Relaxed structures from a DFT study of the recoil ejection of Cl from the surface of Si(111), with one H on each top Si atom, then modified (added HCl: 1.7 per nm²)

They can include metastable forms, forms that only their symmetry keeps from distorting, and reference structures, such as a clean host or a free molecule. Many lattices were held, and may come from another functional. Learned potentials proposed many of the starting structures, and made any amorphous part.

A slab (2 Cl, 20 H and 54 Si atoms), relaxed in r2SCAN with the first 27 atoms held:
76
Lattice="11.531 0 0 -5.7655 9.9861 0 0 0 24.8" pbc="T T F"
H 1.922 1.11 2
H 5.765 1.11 2
H 9.609 1.11 2
H 0 4.438 2
H 3.844 4.438 2
H 7.687 4.438 2
H -1.922 7.767 2
H 1.922 7.767 2
H 5.766 7.767 2
Si 1.922 1.11 3.496
Si 5.765 1.11 3.496
Si 9.609 1.11 3.496
Si 0 4.438 3.496
Si 3.844 4.438 3.496
Si 7.687 4.438 3.496
Si -1.922 7.767 3.496
Si 1.922 7.767 3.496
Si 5.766 7.767 3.496
Si 0 0 4.28
Si 3.844 0 4.28
Si 7.687 0 4.28
Si -1.922 3.329 4.28
Si 1.922 3.329 4.28
Si 5.766 3.329 4.28
Si -3.844 6.657 4.28
Si 0 6.657 4.28
Si 3.844 6.657 4.28
Si 7.672 0.007 6.645
Si -1.919 3.327 6.622
Si 1.936 3.323 6.625
Si 5.769 3.332 6.631
Si 0.003 6.661 6.623
Si 3.847 6.658 6.631
Si 7.671 6.668 6.613
Si -5.763 9.983 6.63
Si -1.92 9.981 6.633
Si 0.008 2.221 7.396
Si 3.855 2.214 7.422
Si 7.696 2.238 7.43
Si 1.922 5.542 7.398
Si 5.772 5.547 7.426
Si -1.939 5.558 7.35
Si -3.839 8.871 7.427
Si -0.012 8.862 7.443
Si 3.835 8.883 7.406
H -1.996 5.592 8.839
Si 0.038 2.195 9.736
Si 1.953 5.547 9.739
Si 3.874 2.194 9.777
Si 7.726 2.277 9.787
Si 5.782 5.566 9.781
Si -0.019 8.818 9.803
Si -3.855 8.866 9.779
Si 3.823 8.88 9.752
Si 1.934 1.091 10.519
Si 5.814 1.088 10.528
Si 9.632 1.12 10.495
Si 3.862 4.438 10.479
H -1.045 5.048 10.481
Si 1.928 7.749 10.547
Si 5.734 7.789 10.542
Si 0.223 4.31 10.679
Si 7.475 4.37 10.883
Si -1.974 8.001 10.881
Si -2.654 5.978 11.902
H 1.902 1.1 12.009
H 5.81 1.094 12.019
H 1.946 7.731 12.038
H 5.697 7.81 12.031
H 6.762 3.916 12.118
H 0.468 4.165 12.136
H -1.946 8.851 12.114
Cl 9.649 1.129 12.578
Cl 3.784 4.482 12.561
H -1.654 5.404 12.835
H -3.718 6.587 12.762
